Relaxed crystal structures

AlVO3 (R3c), relaxed in PBE:
{"group": "R3c", "cell": {"a": 4.947, "c": 13.463}, "sites": [["Al", "6a", 0, 0, 0.351], ["V", "6a", 0, 0, 0.1483], ["O", "18b", 0.3152, 0.0206, 0.2503]]}

V2Si2O7 (C2/m), relaxed in PBE:
{"group": "C2/m", "cell": {"a": 6.295, "b": 8.372, "c": 4.656, "beta": 102.11}, "sites": [["V", "4g", 0, 0.3127, 0], ["Si", "4i", 0.2303, 0, 0.4042], ["O", "2c", 0, 0, 0.5], ["O", "4i", 0.5995, 0, 0.2719], ["O", "8j", 0.2625, 0.3372, 0.7947]]}

Al3VO6 (R32), relaxed in PBE:
{"group": "R32", "cell": {"a": 4.88, "c": 26.573}, "sites": [["V", "6c", 0, 0, 0.0494], ["Al", "6c", 0, 0, 0.198], ["Al", "6c", 0, 0, 0.2989], ["Al", "6c", 0, 0, 0.4496], ["O", "9d", 0.3221, 0, 0], ["O", "9e", 0.3062, 0, 0.5], ["O", "18f", 0.6939, 0.9873, 0.2487]]}

VBO3 (P6322), relaxed in PBE:
{"group": "P6_322", "cell": {"a": 4.599, "c": 5.047}, "sites": [["V", "2c", "1/3", "2/3", 0.25], ["B", "2a", 0, 0, 0], ["O", "6g", 0.3018, 0, 0]]}

AlVO3 (C2/m), relaxed in PBE:
{"group": "C2/m", "cell": {"a": 12.473, "b": 2.983, "c": 5.81, "beta": 102.88}, "sites": [["Al", "4i", 0.0863, 0, 0.7918], ["V", "4i", 0.3405, 0, 0.682], ["O", "4i", 0.1562, 0, 0.0943], ["O", "4i", 0.4918, 0, 0.2561], ["O", "4i", 0.8284, 0, 0.4229]]}
